Relaxed surfaces of FeLiZn2S4 (Pmc21)

Miller indices refer to the conventional cell with roughly a = 7.6 Å, b = 13.2 Å, c = 6.2 Å. A slab's termination, or an adsorbate's site, needn't be the most stable one. Unless it was free, the lattice is the bulk crystal's, which may come from another functional.

A (110) slab (8 Fe, 8 Li, 32 S and 16 Zn atoms, net moment 1.1 μB), relaxed in r2SCAN:
64
Lattice="6.27 0 0 0 15.2554 0 0 0 25.2211" pbc="T T F"
S 2.499 5.742 6.986
S 2.342 9.579 6.974
S 2.316 1.893 7.117
Li 0.188 5.795 7.161
Li 0.143 13.346 7.199
S 2.495 13.462 7.22
Zn 0.225 9.559 7.679
Fe 0.283 1.938 7.992
Zn 3.025 3.919 8.115
Zn 3.076 7.687 8.105
Fe 3.081 0.04 8.205
S 5.387 0.055 8.22
S 5.438 7.632 8.199
Zn 3.123 11.367 8.207
S 5.452 11.483 8.218
S 5.449 3.85 8.361
S 2.329 7.615 10.344
Zn 0.042 7.775 10.322
S 2.306 0.124 10.385
S 2.211 3.7 10.415
S 2.294 11.394 10.373
Zn 6.243 11.42 10.422
Fe 6.221 3.828 10.481
Zn 6.196 15.15 10.453
S 5.361 1.949 11.438
Zn 3.119 9.518 11.417
Fe 3.089 1.908 11.495
Li 3.088 5.739 11.478
S 5.437 9.521 11.501
Li 3.121 13.284 11.512
S 5.567 5.686 11.567
S 5.504 13.333 11.564
Li 6.223 1.835 13.744
S 2.432 1.888 13.654
Fe 6.224 5.665 13.726
S 2.369 9.496 13.657
Li 6.256 9.545 13.71
S 2.302 13.308 13.72
S 2.226 5.624 13.784
Zn 6.254 13.311 13.804
Fe 3.086 3.745 14.74
S 5.346 3.874 14.806
S 5.441 7.45 14.836
Zn 3.061 7.679 14.768
Zn 3.108 11.409 14.799
S 5.429 11.435 14.848
Zn 3.177 15.054 14.899
S 5.464 15.214 14.878
S 2.314 3.723 16.861
S 2.252 7.519 17.001
Fe 6.216 7.534 17.016
S 2.317 11.346 17.003
Zn 6.258 11.462 17.014
S 2.303 15.197 17.022
Zn 6.16 3.654 17.106
Zn 6.211 15.142 17.116
Fe 3.418 5.636 17.229
Zn 3.36 13.27 17.542
S 5.63 9.367 18.001
Li 3.278 9.483 18.022
Li 3.323 1.779 18.06
S 5.451 5.681 18.104
S 5.634 1.832 18.235
S 5.477 13.25 18.247

A (100) slab (8 Fe, 8 Li, 32 S and 16 Zn atoms, net moment 0.5 μB), relaxed in r2SCAN with the first 32 atoms held:
64
Lattice="6.27 0 0 0 13.2272 0 0 0 27.4947" pbc="T T F"
S 5.613 2.107 10.87
Li 3.129 2.228 10.87
S 2.346 4.393 10.87
Zn 0.101 4.753 10.87
Zn 3.236 8.474 10.87
S 5.481 8.834 10.87
Li 6.264 11 10.87
S 2.478 11.121 10.87
Zn 3.14 5.533 12.736
Zn 0.005 7.694 12.736
S 2.247 1.006 12.824
Fe 6.248 1.091 12.771
S 5.452 5.521 12.782
S 2.317 7.706 12.782
Fe 3.113 12.136 12.771
S 5.382 12.221 12.824
S 5.478 2.079 14.671
Zn 3.096 2.285 14.671
S 2.407 4.398 14.671
Li 0.052 4.482 14.671
Li 3.187 8.745 14.671
S 5.542 8.829 14.671
Zn 6.231 10.943 14.671
S 2.343 11.148 14.671
S 2.247 1.006 16.517
S 5.382 12.221 16.517
Fe 6.248 1.091 16.57
Zn 3.14 5.533 16.606
S 5.452 5.521 16.559
Zn 0.005 7.694 16.606
S 2.317 7.706 16.559
Fe 3.113 12.136 16.57
S 2.448 4.467 6.998
S 5.582 8.76 6.999
S 5.496 2.019 7.108
S 2.361 11.208 7.107
Li 0.114 4.244 7.182
Li 3.248 8.983 7.182
Zn 3.368 2.565 7.537
Zn 0.235 10.661 7.539
S 2.265 1.024 8.924
Fe 6.262 1.089 8.938
Zn 3.105 5.522 8.938
Zn 6.241 7.704 8.939
Fe 3.126 12.136 8.939
S 5.4 12.203 8.925
S 5.457 5.518 8.95
S 2.322 7.708 8.95
S 5.582 2.312 18.247
S 2.461 10.88 18.241
Li 3.12 2.4 18.415
Li 0.008 10.795 18.399
Zn 0.019 4.762 18.526
Zn 3.153 8.455 18.532
S 2.307 4.517 18.561
S 5.443 8.69 18.57
Fe 5.022 0.282 18.937
Fe 1.903 12.871 18.988
Zn 3.361 5.865 20.056
Zn 0.228 7.339 20.059
S 3.303 0.722 20.22
S 0.152 12.469 20.215
S 5.492 5.381 20.587
S 2.358 7.82 20.591

A (120) slab (12 Fe, 12 Li, 48 S and 24 Zn atoms, net moment 1.1 μB), relaxed in r2SCAN with the first 32 atoms held:
96
Lattice="6.27 0 0 0 20.1502 0 0 0 28.2765" pbc="T T F"
Zn 0.005 6.428 12.099
S 2.317 6.402 12.059
S 2.247 16.388 12.097
Fe 6.248 16.484 12.067
S 5.481 8.584 12.463
S 5.613 18.584 12.549
Li 3.129 18.664 12.458
Zn 3.236 8.348 12.734
S 2.343 12.97 13.212
S 2.407 2.805 13.315
Li 0.052 2.86 13.252
Zn 6.231 12.835 13.367
S 5.382 15.067 13.615
Zn 3.14 5.01 13.729
S 5.452 4.967 13.708
Fe 3.113 15.051 13.714
Zn 0.005 9.242 14.548
S 2.317 9.285 14.569
Fe 6.248 19.352 14.563
S 2.247 19.336 14.662
Zn 3.096 1.418 14.909
Li 3.187 11.392 15.025
S 5.542 11.448 14.961
S 5.478 1.283 15.064
Zn 0.101 5.905 15.542
S 2.478 15.819 15.727
S 2.346 5.669 15.813
Li 6.264 15.739 15.819
Zn 3.14 7.824 16.178
S 5.452 7.851 16.217
Fe 3.113 17.919 16.209
S 5.382 18.015 16.18
S 2.335 0.575 6.947
S 2.304 10.776 7.05
S 5.463 2.922 7.405
Zn 0.205 0.927 7.579
Li 3.224 12.895 7.595
S 5.641 13.109 7.59
Fe 0.275 11.093 7.759
Zn 3.335 2.352 7.888
S 2.534 17.105 8.133
S 2.387 7.382 8.219
Li 0.222 17.311 8.315
S 5.384 9.347 8.544
Zn 3.083 19.301 8.637
Fe 3.075 9.418 8.665
S 5.456 19.366 8.706
Zn 0.266 7.315 8.85
Zn 6.266 3.526 9.506
S 2.329 3.521 9.554
Fe 6.265 13.718 9.621
S 2.267 13.652 9.695
Li 3.133 5.76 9.888
Zn 3.059 15.913 9.898
S 5.517 5.716 9.988
S 5.481 15.793 10.076
Zn 0.075 0.074 10.644
Li 6.223 10.032 10.805
S 2.466 10.133 10.768
S 2.357 20.052 10.768
Zn 3.131 2.073 11.186
S 5.461 2.096 11.2
Fe 3.125 12.202 11.223
S 5.399 12.318 11.194
S 2.264 1.935 17.082
Fe 6.26 2.051 17.053
S 2.326 12.157 17.077
Zn 6.266 12.179 17.09
S 5.601 4.119 17.509
Li 3.088 4.221 17.471
S 5.492 14.35 17.508
Zn 3.21 14.179 17.632
S 2.346 18.61 18.201
S 2.382 8.537 18.288
Li 6.268 8.492 18.389
Zn 6.194 18.489 18.379
S 5.402 0.6 18.581
Fe 3.13 0.534 18.656
S 5.464 10.732 18.723
Zn 3.131 10.726 18.771
Zn 3.402 6.937 19.426
Fe 6.21 4.835 19.611
S 2.321 15.037 19.571
Zn 6.218 15.102 19.639
S 2.249 4.905 19.732
Li 3.357 17.092 19.962
S 5.522 6.871 20.058
S 5.669 17.298 20.143
Zn 0.2 11.9 20.389
Fe 3.41 3.16 20.518
S 2.506 1.144 20.686
Li 0.089 1.357 20.681
Zn 3.34 13.326 20.697
S 2.328 11.331 20.871
S 5.439 3.476 21.227
S 5.47 13.677 21.33

A (210) slab (12 Fe, 12 Li, 48 S and 24 Zn atoms, net moment 1.4 μB), relaxed in r2SCAN with the first 40 atoms held:
96
Lattice="6.27 0 0 0 27.5245 0 0 0 25.7227" pbc="T T F"
S 2.317 11.076 10.723
Zn 0.005 24.82 10.703
S 2.317 24.845 10.744
Zn 0.005 11.077 10.77
S 5.452 8.976 11.326
Zn 3.14 22.744 11.3
S 5.452 22.744 11.348
Zn 3.14 9.001 11.367
S 2.343 1.15 11.609
S 2.478 14.886 11.617
Zn 6.231 0.952 11.666
Li 6.264 14.77 11.65
S 5.481 12.688 12.248
S 5.542 26.446 12.25
Zn 3.236 12.343 12.347
Li 3.187 26.365 12.273
S 2.247 4.625 12.532
Fe 6.248 4.722 12.559
S 2.247 18.417 12.635
Fe 6.248 18.484 12.56
S 5.382 2.691 13.088
Fe 3.113 2.624 13.162
Fe 3.113 16.386 13.163
S 5.382 16.483 13.191
Zn 0.101 8.765 13.375
Li 0.052 22.268 13.45
S 2.346 8.42 13.474
S 2.407 22.187 13.473
S 5.613 6.222 14.106
Li 3.129 6.339 14.072
S 5.478 19.958 14.113
Zn 3.096 20.156 14.057
Zn 0.005 12.107 14.356
S 2.317 12.132 14.397
Zn 0.005 25.889 14.423
S 2.317 25.888 14.375
Zn 3.14 10.031 14.952
S 5.452 10.032 15
Zn 3.14 23.812 15.019
S 5.452 23.788 14.979
S 2.345 23.943 6.955
S 5.479 21.593 7.591
Zn 0.211 23.621 7.589
S 2.407 13.943 7.995
Zn 3.352 22.237 8.006
S 2.506 0.09 8.089
Li 0.154 27.444 8.083
Zn 0.298 13.477 8.549
S 5.612 11.53 8.584
Zn 3.106 25.393 8.627
S 5.455 25.38 8.581
Li 3.302 11.827 8.714
S 2.352 3.682 8.878
S 2.293 17.372 8.869
S 5.409 15.418 9.333
Fe 3.115 1.625 9.491
S 5.414 1.616 9.515
Fe 3.106 15.381 9.487
Fe 0.301 3.506 9.693
Fe 0.304 17.273 9.661
Zn 0.048 21.392 9.722
S 2.508 7.445 9.753
S 2.346 21.176 9.757
Li 0.188 7.467 9.852
Zn 3.058 5.392 10.342
Li 3.121 19.07 10.395
S 5.475 5.272 10.518
S 5.591 19.073 10.493
S 2.456 2.035 15.229
S 2.34 15.836 15.204
Li 6.256 2.038 15.327
Zn 6.193 15.716 15.38
Li 3.323 13.641 15.87
S 5.643 13.663 15.97
Fe 3.436 17.602 16.029
Zn 3.183 27.241 16.001
S 5.481 27.457 15.966
Fe 3.439 3.835 16.062
Fe 6.241 5.727 16.236
S 2.279 19.492 16.208
Fe 6.25 19.483 16.232
S 2.274 5.69 16.39
S 5.487 17.426 16.845
S 5.428 3.736 16.854
Li 0.167 9.281 17.009
S 2.477 9.578 17.139
Zn 6.241 23.239 17.095
S 2.32 23.252 17.141
Zn 3.433 7.631 17.174
S 5.641 21.018 17.634
Li 3.289 21.188 17.64
S 5.542 7.165 17.727
Zn 0.217 26.395 17.716
Zn 3.346 25.012 18.134
S 2.344 27.04 18.131
S 5.48 24.69 18.768

A (100) slab (16 Fe, 16 Li, 64 S and 32 Zn atoms), relaxed in r2SCAN with the first 48 atoms held:
128
Lattice="6.27 0 0 0 26.4543 0 0 0 29.3411" pbc="T T F"
Zn 3.14 5.533 12.736
Zn 0.005 7.694 12.736
Zn 3.14 18.761 12.736
Zn 0.005 20.921 12.736
S 2.247 1.006 12.824
Fe 6.248 1.091 12.771
S 5.452 5.521 12.782
S 2.317 7.706 12.782
Fe 3.113 12.136 12.771
S 5.382 12.221 12.824
S 2.247 14.233 12.824
Fe 6.248 14.319 12.771
S 5.452 18.748 12.782
S 2.317 20.933 12.782
Fe 3.113 25.363 12.771
S 5.382 25.448 12.824
S 5.478 2.079 14.671
Zn 3.096 2.285 14.671
S 2.407 4.398 14.671
Li 0.052 4.482 14.671
Li 3.187 8.745 14.671
S 5.542 8.829 14.671
Zn 6.231 10.943 14.671
S 2.343 11.148 14.671
S 5.478 15.306 14.671
Zn 3.096 15.512 14.671
S 2.407 17.625 14.671
Li 0.052 17.709 14.671
Li 3.187 21.972 14.671
S 5.542 22.056 14.671
Zn 6.231 24.17 14.671
S 2.343 24.375 14.671
S 2.247 1.006 16.517
S 5.382 12.221 16.517
S 2.247 14.233 16.517
S 5.382 25.448 16.517
Fe 6.248 1.091 16.57
Zn 3.14 5.533 16.606
S 5.452 5.521 16.559
Zn 0.005 7.694 16.606
S 2.317 7.706 16.559
Fe 3.113 12.136 16.57
Fe 6.248 14.319 16.57
S 5.452 18.748 16.559
Zn 3.14 18.761 16.606
Zn 0.005 20.921 16.606
S 2.317 20.933 16.559
Fe 3.113 25.363 16.57
S 2.523 17.576 6.888
S 5.658 22.105 6.888
S 5.602 15.135 7.094
S 2.467 24.546 7.094
Li 0.221 17.382 7.194
Li 3.356 22.299 7.193
Zn 3.467 15.717 7.486
Zn 0.332 23.965 7.486
S 2.34 1.214 8.73
S 5.475 12.013 8.73
Fe 0.058 14.065 8.849
S 2.344 14.106 8.842
Zn 3.101 18.724 8.788
S 5.45 18.753 8.819
S 2.315 20.928 8.819
Zn 6.236 20.957 8.788
Fe 3.193 25.616 8.849
S 5.48 25.575 8.843
S 5.536 5.406 8.864
S 2.401 7.821 8.864
Zn 3.396 5.864 9.406
Zn 0.261 7.363 9.406
Fe 0.773 0.359 9.958
Fe 3.908 12.868 9.958
Li 3.279 2.234 10.754
S 2.386 4.404 10.836
S 5.521 8.823 10.836
Li 0.144 10.993 10.754
S 5.301 14.882 10.763
Li 2.858 15.525 10.812
S 2.308 17.734 10.81
Zn 0.108 18.271 10.788
Zn 3.243 21.41 10.788
S 5.443 21.947 10.81
Li 5.993 24.156 10.812
S 2.166 24.799 10.763
S 5.774 2.056 10.863
Zn 0.087 4.622 10.867
Zn 3.222 8.605 10.867
S 2.639 11.171 10.863
Li 2.858 2.298 18.529
S 2.308 4.507 18.531
S 5.443 8.72 18.531
Li 5.993 10.929 18.529
S 5.774 15.283 18.478
S 2.386 17.631 18.506
Zn 0.087 17.849 18.474
Zn 3.222 21.832 18.474
S 5.521 22.05 18.506
S 2.639 24.398 18.478
S 5.301 1.655 18.578
Zn 0.108 5.044 18.553
Zn 3.243 8.183 18.553
S 2.166 11.572 18.579
Li 3.279 15.461 18.587
Li 0.144 24.221 18.587
Fe 0.773 13.586 19.384
Fe 3.908 26.095 19.384
Zn 3.396 19.092 19.936
Zn 0.261 20.59 19.936
Fe 0.058 0.838 20.492
S 2.345 0.88 20.499
S 5.45 5.526 20.522
S 2.315 7.701 20.522
S 5.479 12.348 20.499
Fe 3.193 12.389 20.492
S 5.536 18.633 20.477
S 2.401 21.048 20.477
Zn 3.101 5.498 20.553
Zn 6.236 7.73 20.553
S 2.34 14.442 20.611
S 5.475 25.24 20.611
Zn 3.467 2.49 21.855
Zn 0.332 10.738 21.855
Li 0.221 4.155 22.148
Li 3.356 9.072 22.148
S 5.602 1.909 22.247
S 2.467 11.319 22.247
S 2.523 4.349 22.453
S 5.658 8.878 22.453
